Relaxed structures from a DFT study of Si on Al's site at the intrinsic stacking fault on (111) in AlN (F-43m)

They can include metastable forms, forms that only their symmetry keeps from distorting, and reference structures, such as a clean host or a free molecule. Many lattices were held, and may come from another functional. Learned potentials proposed many of the starting structures, and made any amorphous part.

A periodic cell with the fault and a point defect at one site (131 Al, 132 N and 1 Si atoms, charge +1), relaxed in r2SCAN:
264
Lattice="9.2651 -5.3492 0 0 10.6984 0 0 0 27.6933" pbc="T T T"
Al 4.634 -2.675 0.02
Al 7.722 -2.675 0.02
Al 0.002 0 0.02
Al 3.09 0 0.02
Al 6.178 0 0.02
Al 1.546 2.674 0.02
Al 4.634 2.674 0.02
Al 7.722 2.674 0.02
Al 0.001 5.349 0.02
Al 3.09 5.349 0.02
Al 6.178 5.349 0.02
Al 1.546 8.023 0.02
N 4.634 -2.675 1.915
N 7.722 -2.675 1.915
N 0.001 0 1.915
N 3.09 0 1.914
N 6.178 0 1.915
N 1.545 2.674 1.914
N 4.634 2.674 1.914
N 7.722 2.674 1.915
N 0.001 5.349 1.915
N 3.09 5.349 1.915
N 6.178 5.349 1.915
N 1.545 8.023 1.915
Al 6.178 -3.566 2.54
Al 1.545 -0.892 2.54
Al 4.634 -0.892 2.54
Al 7.722 -0.892 2.54
Al 0.001 1.783 2.54
Al 3.09 1.783 2.54
Al 6.178 1.783 2.54
Al 1.546 4.457 2.54
Al 4.634 4.457 2.54
Al 7.722 4.457 2.54
Al 0.001 7.132 2.541
Al 3.09 7.132 2.54
N 6.178 -3.567 4.438
N 1.545 -0.892 4.438
N 4.633 -0.892 4.438
N 7.721 -0.892 4.438
N 0.001 1.783 4.438
N 3.089 1.783 4.437
N 6.178 1.783 4.438
N 1.545 4.457 4.438
N 4.634 4.457 4.438
N 7.722 4.457 4.438
N 0.001 7.132 4.438
N 3.089 7.132 4.438
Al 7.722 -4.458 5.059
Al 3.089 -1.784 5.059
Al 6.178 -1.784 5.059
Al 1.545 0.891 5.058
Al 4.634 0.891 5.058
Al 7.722 0.891 5.059
Al 0.001 3.566 5.058
Al 3.089 3.566 5.058
Al 6.178 3.566 5.059
Al 1.545 6.24 5.059
Al 4.634 6.24 5.059
Al 0.001 8.915 5.059
N 7.721 -4.458 6.96
N 6.177 -1.784 6.96
N 1.545 0.891 6.959
N 4.633 0.891 6.959
N 7.721 0.891 6.96
N 0 3.566 6.959
N 3.089 3.566 6.959
N 6.178 3.566 6.959
N 1.545 6.24 6.96
N 4.633 6.24 6.96
N 0 8.915 6.96
N 3.089 8.914 6.959
Al 4.633 -2.675 7.578
Al 7.721 -2.675 7.578
Al 0 0 7.577
Al 3.089 -0.002 7.574
Al 6.177 0 7.577
Al 1.543 2.675 7.574
Al 4.634 2.675 7.574
Al 7.721 2.674 7.578
Al 0.001 5.349 7.578
Al 3.089 5.349 7.577
Al 6.177 5.349 7.578
Al 1.544 8.024 7.578
N 4.633 -2.674 9.483
N 7.722 -2.676 9.482
N 0 0 9.482
N 3.088 -0.002 9.479
N 6.176 0 9.482
N 1.543 2.675 9.478
N 4.634 2.675 9.478
N 7.72 2.673 9.483
N 0.002 5.348 9.482
N 3.088 5.348 9.482
N 6.175 5.348 9.483
N 1.544 8.025 9.482
Al 6.177 -3.567 10.098
Al 1.544 -0.891 10.097
Al 4.633 -0.891 10.097
Al 7.721 -0.892 10.096
Al 0.001 1.782 10.097
Al 3.088 1.783 10.08
Al 6.176 1.782 10.097
Al 1.545 4.457 10.097
Al 4.632 4.457 10.097
Al 7.72 4.457 10.096
Al 0 7.132 10.098
Al 3.088 7.132 10.096
N 6.177 -3.567 12.003
N 1.546 -0.884 12.009
N 4.631 -0.884 12.009
N 7.721 -0.892 11.998
N 0.007 1.78 12.009
N 3.088 1.783 11.984
N 6.169 1.78 12.009
N 1.55 4.452 12.009
N 4.627 4.452 12.009
N 7.72 4.457 11.998
N 0 7.132 12.003
N 3.088 7.132 11.998
Al 7.722 -4.459 12.616
Al 6.177 -1.782 12.616
Al 9.262 -1.782 12.617
Al 1.556 0.898 12.602
Al 4.62 0.898 12.602
Al 7.719 0.89 12.616
Al 3.088 3.552 12.602
Al 6.18 3.567 12.617
Al 1.546 6.239 12.616
Al 4.631 6.239 12.616
Al 0 8.916 12.616
Al 3.088 8.911 12.617
N 7.738 -4.454 14.505
N 6.164 -1.77 14.505
N 9.262 -1.782 14.504
N 1.637 0.944 14.538
N 4.54 0.945 14.538
N 7.703 0.895 14.505
N 3.088 3.459 14.537
N 6.18 3.568 14.504
N 1.55 6.222 14.505
N 4.627 6.223 14.505
N 0.012 8.928 14.505
N 3.088 8.911 14.504
Al 6.176 -3.566 15.119
Al 9.263 -3.549 15.131
Al 4.618 -0.903 15.131
Al 7.714 -0.888 15.125
Si 3.088 1.783 15.128
Al 6.179 1.801 15.131
Al 1.527 4.45 15.131
Al 4.649 4.45 15.131
Al 7.727 4.461 15.125
Al 0 7.131 15.119
Al 3.088 7.125 15.125
Al 1.558 9.795 15.131
N 3.088 1.782 16.897
N 6.177 -3.567 16.999
N 1.548 -0.89 17.002
N 4.629 -0.89 17.002
N 7.72 -0.891 17.004
N 0.004 1.784 17.002
N 6.173 1.785 17.002
N 1.544 4.453 17.002
N 4.633 4.453 17.002
N 7.723 4.458 17.004
N 0 7.132 16.999
N 3.089 7.13 17.004
Al 6.178 -1.786 17.629
Al 9.26 -1.781 17.634
Al 1.529 0.882 17.621
Al 4.648 0.882 17.621
Al 7.723 0.891 17.629
Al 3.089 3.583 17.621
Al 6.182 3.568 17.634
Al 1.543 6.242 17.629
Al 4.634 6.242 17.629
Al 7.718 6.24 17.629
Al -0.001 8.912 17.63
Al 3.088 8.909 17.634
N 7.724 -4.456 19.513
N 6.174 -1.783 19.513
N 1.554 0.896 19.497
N 4.624 0.896 19.497
N 7.719 0.893 19.513
N -0.001 3.567 19.516
N 3.089 3.555 19.497
N 6.179 3.566 19.516
N 1.544 6.237 19.513
N 4.634 6.237 19.514
N 0.004 8.916 19.514
N 3.089 8.913 19.516
Al 0.003 0.001 20.147
Al 3.089 -0.003 20.149
Al 6.175 0.001 20.147
Al 1.542 2.676 20.149
Al 4.636 2.676 20.149
Al 3.089 5.346 20.147
Al 7.719 -2.674 20.153
Al 9.263 0.001 20.153
Al 7.724 2.675 20.153
Al 6.18 5.35 20.153
Al 1.545 8.02 20.153
Al 4.633 8.02 20.153
N 7.721 -2.674 22.038
N 0.005 0.002 22.033
N 3.09 0 22.033
N 6.175 0.002 22.033
N 1.546 2.674 22.033
N 4.633 2.674 22.033
N 7.723 2.675 22.038
N 0 5.349 22.038
N 3.09 5.345 22.033
N 6.18 5.349 22.038
N 1.546 8.022 22.038
N 4.633 8.022 22.038
Al 6.178 -3.567 22.675
Al 1.546 -0.893 22.672
Al 4.633 -0.893 22.672
Al 7.72 -0.891 22.673
Al 0.001 1.784 22.672
Al 3.09 1.783 22.672
Al 6.178 1.784 22.672
Al 1.544 4.457 22.672
Al 4.635 4.457 22.672
Al 7.725 4.458 22.673
Al 0.001 7.132 22.675
Al 3.09 7.129 22.673
N 6.178 -3.566 24.563
N 1.546 -0.892 24.56
N 4.634 -0.892 24.56
N 7.721 -0.891 24.561
N 0.002 1.783 24.56
N 3.09 1.783 24.56
N 6.178 1.783 24.561
N 1.546 4.457 24.56
N 4.634 4.457 24.56
N 7.724 4.458 24.561
N 0.002 7.132 24.563
N 3.09 7.13 24.561
Al 7.723 -4.458 25.194
Al 3.09 -1.784 25.193
Al 6.178 -1.783 25.194
Al 1.546 0.891 25.193
Al 4.634 0.891 25.193
Al 7.722 0.891 25.194
Al 0.001 3.566 25.193
Al 3.09 3.566 25.193
Al 6.179 3.566 25.193
Al 1.546 6.24 25.194
Al 4.634 6.24 25.194
Al 0.002 8.915 25.194
N 7.723 -4.458 27.085
N 3.09 -1.784 27.084
N 6.178 -1.783 27.085
N 1.546 0.891 27.084
N 4.634 0.891 27.084
N 7.722 0.891 27.085
N 0.001 3.566 27.084
N 3.09 3.566 27.084
N 6.178 3.566 27.084
N 1.546 6.24 27.085
N 4.634 6.24 27.085
N 0.002 8.915 27.085

A periodic cell with the fault and a point defect at one site (131 Al, 132 N and 1 Si atoms, charge +1), relaxed in r2SCAN:
264
Lattice="9.2651 -5.3492 0 0 10.6984 0 0 0 27.6933" pbc="T T T"
Al 4.633 -2.675 0.019
Al 7.722 -2.675 0.019
Al 0 0 0.02
Al 3.089 0 0.02
Al 6.177 0 0.019
Al 1.545 2.675 0.02
Al 4.633 2.675 0.019
Al 7.721 2.675 0.019
Al 0.001 5.349 0.019
Al 3.089 5.349 0.019
Al 6.177 5.349 0.019
Al 1.545 8.024 0.019
N 4.633 -2.675 1.916
N 7.721 -2.675 1.916
N 0 -0.001 1.917
N 3.089 -0.001 1.917
N 6.177 -0.001 1.916
N 1.544 2.674 1.917
N 4.632 2.674 1.916
N 7.721 2.674 1.916
N 0 5.349 1.916
N 3.088 5.349 1.916
N 6.177 5.349 1.916
N 1.544 8.024 1.916
Al 6.177 -3.567 2.538
Al 1.544 -0.892 2.539
Al 4.633 -0.892 2.539
Al 7.721 -0.892 2.538
Al 0 1.783 2.539
Al 3.089 1.783 2.539
Al 6.177 1.783 2.538
Al 1.544 4.458 2.539
Al 4.633 4.457 2.538
Al 7.721 4.457 2.539
Al 0 7.132 2.538
Al 3.088 7.132 2.538
N 6.177 -3.567 4.438
N 1.544 -0.892 4.439
N 4.633 -0.893 4.44
N 7.721 -0.892 4.438
N 0 1.782 4.439
N 3.088 1.782 4.439
N 6.176 1.782 4.437
N 1.544 4.458 4.44
N 4.632 4.457 4.438
N 7.72 4.457 4.44
N 0 7.132 4.438
N 3.088 7.132 4.437
Al 7.72 -4.458 5.056
Al 6.178 -1.785 5.057
Al 1.544 0.891 5.056
Al 4.633 0.891 5.056
Al 7.721 0.891 5.054
Al 0 3.566 5.056
Al 3.089 3.566 5.056
Al 6.175 3.565 5.057
Al 1.544 6.242 5.057
Al 4.633 6.24 5.054
Al 0 8.914 5.056
Al 3.089 8.914 5.056
N 3.089 -1.784 6.96
N 6.181 -1.786 6.96
N 1.544 0.891 6.961
N 4.634 0.891 6.96
N 7.721 0.891 6.955
N 0 3.567 6.96
N 3.089 3.567 6.96
N 6.173 3.563 6.96
N 1.544 6.245 6.96
N 4.633 6.24 6.955
N 7.72 6.24 6.96
N -0.001 8.915 6.96
Al 4.635 -2.677 7.572
Al 7.724 -2.677 7.577
Al 3.091 -0.002 7.57
Al 6.18 -0.002 7.572
Al 1.544 2.677 7.57
Al 4.63 2.672 7.577
Al 7.719 2.672 7.572
Al 6.174 5.347 7.572
Al 9.263 5.348 7.57
Al 0 5.352 7.572
Al 3.089 5.352 7.572
Al 1.544 8.027 7.577
N 4.638 -2.677 9.474
N 7.734 -2.682 9.491
N 3.091 -0.001 9.479
N 6.181 -0.004 9.474
N 1.545 2.677 9.479
N 4.62 2.667 9.491
N 7.716 2.672 9.474
N 6.173 5.345 9.475
N 9.263 5.348 9.479
N 0.001 5.355 9.474
N 3.088 5.355 9.474
N 1.544 8.038 9.491
Al 1.545 -0.878 10.082
Al 4.641 -0.896 10.089
Al 7.727 -0.891 10.093
Al 0.013 1.776 10.082
Al 3.076 1.776 10.082
Al 6.174 1.777 10.093
Al 9.262 1.788 10.093
Al 1.544 4.467 10.089
Al 4.627 4.458 10.093
Al 7.713 4.453 10.089
Al 3.092 7.137 10.093
Al 6.18 7.127 10.093
N 6.195 -3.572 11.992
N 4.637 -0.894 11.988
N 7.736 -0.904 11.992
N 1.545 -0.786 12.029
N 0.092 1.73 12.029
N 2.998 1.73 12.03
N 6.159 1.777 11.992
N 4.619 4.445 11.992
N 1.545 4.462 11.988
N 7.718 4.456 11.988
N 0.004 7.151 11.992
N 3.085 7.151 11.992
Al 3.107 -1.776 12.63
Al 6.185 -1.788 12.621
Si 1.545 0.891 12.622
Al 4.636 0.872 12.63
Al 7.722 0.891 12.62
Al 0.016 3.578 12.63
Al 3.073 3.578 12.63
Al 6.17 3.562 12.621
Al 9.248 3.574 12.63
Al 1.545 6.249 12.621
Al 4.633 6.24 12.62
Al 7.719 6.221 12.63
N 1.545 0.892 14.391
N 7.725 -4.46 14.501
N 3.089 -1.779 14.501
N 6.179 -1.784 14.5
N 4.63 0.889 14.501
N 7.722 0.892 14.498
N 0.004 3.565 14.501
N 3.085 3.564 14.501
N 6.176 3.565 14.5
N 1.545 6.242 14.5
N 4.633 6.241 14.498
N 0 8.919 14.501
Al 6.175 -3.566 15.128
Al 9.252 -3.558 15.119
Al 4.638 -0.894 15.132
Al 7.72 -0.89 15.128
Al 3.103 1.791 15.118
Al 6.18 1.783 15.128
Al 1.545 4.464 15.132
Al 4.635 4.459 15.128
Al 7.716 4.455 15.132
Al 0 7.13 15.128
Al 3.09 7.13 15.128
Al 1.545 9.791 15.118
N 6.18 -3.567 17.003
N 1.545 -0.88 16.988
N 4.634 -0.892 17.005
N 7.724 -0.893 17.004
N 0.011 1.778 16.988
N 3.079 1.778 16.988
N 6.175 1.782 17.003
N 1.545 4.459 17.005
N 4.631 4.456 17.003
N 7.721 4.457 17.005
N 0.001 7.135 17.003
N 3.089 7.135 17.003
Al 7.723 -4.459 17.63
Al 3.09 -1.781 17.63
Al 6.179 -1.784 17.633
Al 1.545 0.892 17.639
Al 4.632 0.89 17.629
Al 7.722 0.892 17.632
Al 0.003 3.566 17.63
Al 3.087 3.566 17.63
Al 6.176 3.566 17.633
Al 1.545 6.243 17.633
Al 4.633 6.241 17.632
Al 0 8.917 17.629
N 7.724 -4.456 19.515
N 3.087 -1.781 19.515
N 6.177 -1.782 19.518
N 1.545 0.892 19.518
N 4.631 0.893 19.514
N 7.722 0.892 19.517
N 0.001 3.564 19.514
N 3.089 3.564 19.515
N 6.178 3.567 19.518
N 1.545 6.24 19.518
N 4.633 6.241 19.517
N 0.003 8.917 19.514
Al 4.632 -2.674 20.152
Al 7.721 -2.674 20.153
Al 0.001 0 20.154
Al 3.09 0 20.154
Al 6.177 0.001 20.152
Al 1.545 2.675 20.154
Al 4.634 2.675 20.153
Al 7.723 2.675 20.152
Al 0.001 5.349 20.152
Al 3.09 5.349 20.152
Al 6.178 5.35 20.152
Al 1.545 8.023 20.153
N 4.633 -2.674 22.04
N 7.722 -2.674 22.041
N 0.001 0 22.041
N 3.089 0 22.041
N 6.177 0.001 22.04
N 1.545 2.675 22.041
N 4.634 2.675 22.041
N 7.723 2.675 22.04
N 0.001 5.349 22.04
N 3.089 5.349 22.04
N 6.178 5.35 22.04
N 1.545 8.024 22.041
Al 6.177 -3.565 22.674
Al 1.545 -0.892 22.674
Al 4.634 -0.891 22.674
Al 7.721 -0.891 22.674
Al 0.001 1.784 22.674
Al 3.09 1.784 22.674
Al 6.178 1.784 22.674
Al 1.545 4.458 22.674
Al 4.634 4.458 22.674
Al 7.722 4.458 22.674
Al 0.001 7.132 22.674
Al 3.089 7.132 22.674
N 6.177 -3.566 24.565
N 1.545 -0.891 24.565
N 4.633 -0.891 24.565
N 7.722 -0.891 24.565
N 0.001 1.783 24.565
N 3.089 1.783 24.565
N 6.178 1.783 24.565
N 1.545 4.458 24.565
N 4.633 4.458 24.565
N 7.722 4.458 24.565
N 0.001 7.132 24.565
N 3.089 7.132 24.565
Al 7.722 -4.458 25.194
Al 3.089 -1.783 25.194
Al 6.177 -1.783 25.194
Al 1.545 0.892 25.194
Al 4.633 0.892 25.194
Al 7.722 0.892 25.194
Al 0.001 3.566 25.194
Al 3.089 3.566 25.194
Al 6.177 3.566 25.194
Al 1.545 6.241 25.194
Al 4.633 6.241 25.194
Al 0.001 8.915 25.194
N 7.722 -4.458 27.087
N 3.089 -1.783 27.087
N 6.177 -1.783 27.087
N 1.545 0.892 27.088
N 4.633 0.891 27.087
N 7.721 0.892 27.087
N 0.001 3.566 27.087
N 3.089 3.566 27.087
N 6.177 3.566 27.087
N 1.545 6.241 27.087
N 4.633 6.241 27.087
N 0.001 8.915 27.087

A periodic cell with the fault and a point defect at one site (131 Al, 132 N and 1 Si atoms, charge +1), relaxed in r2SCAN:
264
Lattice="9.2651 -5.3492 0 0 10.6984 0 0 0 27.6933" pbc="T T T"
Al 7.72 -2.676 0.019
Al 0.001 -0.001 0.019
Al 3.089 -0.001 0.019
Al 6.177 -0.001 0.02
Al 1.545 2.673 0.019
Al 4.634 2.674 0.019
Al 7.722 2.673 0.02
Al 0 5.347 0.02
Al 3.089 5.347 0.02
Al 6.178 5.348 0.02
Al 1.545 8.021 0.019
Al 4.632 8.022 0.02
N 7.721 -2.676 1.911
N 0 -0.001 1.911
N 3.088 -0.001 1.911
N 6.176 -0.001 1.912
N 1.544 2.673 1.911
N 4.633 2.674 1.911
N 7.721 2.674 1.912
N 0 5.348 1.912
N 3.088 5.348 1.912
N 6.177 5.348 1.912
N 1.544 8.022 1.911
N 4.632 8.023 1.912
Al 6.176 -3.567 2.541
Al 4.632 -0.892 2.541
Al 7.721 -0.893 2.541
Al 0 1.782 2.54
Al 3.089 1.782 2.54
Al 6.177 1.782 2.541
Al 1.544 4.456 2.541
Al 4.633 4.457 2.541
Al 7.721 4.457 2.541
Al 0 7.131 2.541
Al 3.088 7.131 2.541
Al 1.544 9.806 2.54
N 6.176 -3.567 4.436
N 1.544 -0.892 4.435
N 4.632 -0.892 4.436
N 7.72 -0.892 4.436
N 0 1.782 4.435
N 3.088 1.782 4.435
N 6.177 1.783 4.436
N 1.544 4.457 4.436
N 4.633 4.457 4.436
N 7.721 4.457 4.436
N 0 7.131 4.436
N 3.088 7.131 4.436
Al 7.721 -4.458 5.061
Al 3.088 -1.784 5.061
Al 6.176 -1.784 5.061
Al 1.544 0.891 5.06
Al 4.632 0.891 5.061
Al 7.721 0.891 5.062
Al 0 3.565 5.061
Al 3.088 3.565 5.061
Al 6.177 3.566 5.061
Al 1.544 6.24 5.061
Al 4.632 6.24 5.062
Al 0 8.914 5.061
N 7.72 -4.458 6.959
N 3.088 -1.784 6.959
N 6.176 -1.783 6.959
N 1.544 0.891 6.958
N 4.632 0.891 6.959
N 7.721 0.891 6.96
N 0 3.566 6.959
N 3.088 3.566 6.959
N 6.177 3.566 6.959
N 1.544 6.24 6.959
N 4.632 6.24 6.96
N 0 8.915 6.959
Al 4.632 -2.675 7.581
Al 7.72 -2.675 7.58
Al 0 0 7.58
Al 3.088 0 7.58
Al 6.176 0 7.581
Al 1.544 2.674 7.58
Al 4.633 2.675 7.58
Al 7.721 2.674 7.581
Al 0 5.349 7.581
Al 3.088 5.349 7.581
Al 6.177 5.349 7.581
Al 1.544 8.023 7.58
N 4.633 -2.675 9.483
N 7.72 -2.674 9.481
N 0 0 9.481
N 3.088 0 9.481
N 6.177 0 9.483
N 1.544 2.675 9.481
N 4.633 2.675 9.481
N 7.721 2.675 9.483
N 0 5.349 9.483
N 3.088 5.349 9.483
N 6.177 5.349 9.483
N 1.544 8.023 9.482
Al 6.177 -3.566 10.102
Al 9.264 -3.566 10.098
Al 4.632 -0.891 10.102
Al 7.721 -0.892 10.102
Al 3.089 1.784 10.098
Al 6.177 1.783 10.102
Al 1.544 4.457 10.102
Al 4.632 4.458 10.102
Al 7.721 4.458 10.102
Al 0 7.132 10.102
Al 3.088 7.132 10.102
Al 1.544 9.805 10.098
N 6.178 -3.567 12.006
N 4.632 -0.891 12.008
N 7.722 -0.892 12.006
N -0.001 1.784 12.002
N 3.09 1.784 12.002
N 6.176 1.782 12.006
N 1.545 4.456 12.008
N 4.632 4.457 12.006
N 7.722 4.458 12.008
N 0 7.133 12.006
N 3.089 7.133 12.006
N 1.545 9.805 12.002
Al 7.722 -4.457 12.621
Al 3.088 -1.783 12.621
Al 6.177 -1.783 12.62
Al 1.545 0.891 12.604
Al 4.632 0.892 12.621
Al 7.721 0.891 12.622
Al 0 3.565 12.621
Al 3.089 3.565 12.621
Al 6.177 3.566 12.62
Al 1.545 6.241 12.62
Al 4.633 6.241 12.622
Al 0.001 8.916 12.621
N 7.729 -4.455 14.521
N 3.083 -1.778 14.521
N 6.177 -1.783 14.511
N 1.545 0.891 14.495
N 4.626 0.894 14.521
N 7.722 0.891 14.515
N 0.002 3.558 14.521
N 3.088 3.558 14.521
N 6.178 3.566 14.511
N 1.545 6.239 14.511
N 4.633 6.24 14.515
N 0.007 8.92 14.521
Al 6.179 -3.565 15.118
Al 1.545 -0.878 15.102
Al 4.636 -0.893 15.119
Al 7.721 -0.893 15.118
Al 0.013 1.776 15.102
Al 3.077 1.776 15.102
Al 6.176 1.784 15.118
Al 1.545 4.46 15.119
Al 4.634 4.456 15.118
Al 7.719 4.456 15.119
Al 0.002 7.132 15.118
Al 3.088 7.132 15.118
N 6.195 -3.57 17.007
N 4.635 -0.893 17.007
N 7.733 -0.906 17.006
N 1.545 -0.785 17.039
N 0.094 1.729 17.039
N 2.997 1.729 17.039
N 6.161 1.779 17.007
N 4.622 4.444 17.007
N 1.545 4.459 17.007
N 7.72 4.456 17.007
N 0.007 7.148 17.007
N 3.083 7.148 17.007
Al 3.104 -1.778 17.632
Al 6.183 -1.786 17.627
Si 1.545 0.891 17.627
Al 4.636 0.875 17.632
Al 7.722 0.891 17.621
Al 0.013 3.575 17.632
Al 3.077 3.575 17.632
Al 6.173 3.563 17.627
Al 9.252 3.571 17.632
Al 1.545 6.246 17.627
Al 4.634 6.24 17.621
Al 7.72 6.225 17.632
N 1.545 0.891 19.403
N 7.725 -4.455 19.512
N 6.175 -1.782 19.514
N 4.63 0.894 19.512
N 7.722 0.891 19.51
N 0 3.561 19.511
N 3.091 3.561 19.512
N 6.181 3.567 19.514
N 1.545 6.236 19.514
N 4.634 6.24 19.51
N 0.006 8.915 19.511
N 3.085 8.915 19.511
Al 3.104 -0.01 20.138
Al 6.18 0 20.149
Al 1.545 2.691 20.138
Al 7.722 2.671 20.149
Al -0.001 5.35 20.149
Al 3.091 5.35 20.149
Al 6.175 5.349 20.149
Al 9.251 5.34 20.138
Al 4.634 8.02 20.149
Al 7.716 -2.672 20.152
Al 4.639 2.677 20.152
Al 1.545 8.016 20.152
N 7.72 -2.675 22.035
N 0.01 0.004 22.015
N 3.08 0.004 22.015
N 6.175 0.001 22.034
N 1.545 2.662 22.015
N 4.636 2.674 22.035
N 7.725 2.674 22.034
N 0 5.344 22.034
N 3.09 5.344 22.034
N 6.18 5.35 22.034
N 1.545 8.02 22.035
N 4.63 8.023 22.034
Al 6.175 -3.566 22.673
Al 9.263 -3.566 22.667
Al 4.631 -0.891 22.666
Al 7.719 -0.892 22.673
Al 3.092 1.783 22.667
Al 6.18 1.783 22.673
Al 1.545 4.453 22.666
Al 4.636 4.457 22.673
Al 7.725 4.458 22.666
Al 0.002 7.128 22.673
Al 3.089 7.128 22.673
Al 1.545 9.803 22.667
N 6.176 -3.566 24.559
N 1.545 -0.892 24.552
N 4.629 -0.891 24.552
N 7.72 -0.893 24.559
N 0.001 1.781 24.552
N 3.089 1.781 24.552
N 6.179 1.783 24.559
N 1.545 4.452 24.552
N 4.635 4.457 24.559
N 7.725 4.458 24.552
N 0.001 7.129 24.559
N 3.089 7.129 24.559
Al 7.722 -4.458 25.192
Al 6.175 -1.783 25.192
Al 1.545 0.89 25.19
Al 4.633 0.891 25.192
Al 7.722 0.89 25.195
Al 0 3.564 25.192
Al 3.09 3.564 25.192
Al 6.18 3.566 25.192
Al 1.545 6.236 25.192
Al 4.633 6.239 25.195
Al 0.002 8.913 25.192
Al 3.088 8.913 25.192
N 7.722 -4.459 27.08
N 6.176 -1.784 27.081
N 1.545 0.89 27.078
N 4.633 0.891 27.08
N 7.721 0.89 27.083
N 0 3.564 27.08
N 3.089 3.564 27.08
N 6.179 3.566 27.081
N 1.545 6.237 27.081
N 4.633 6.239 27.083
N 0.001 8.914 27.08
N 3.088 8.914 27.08
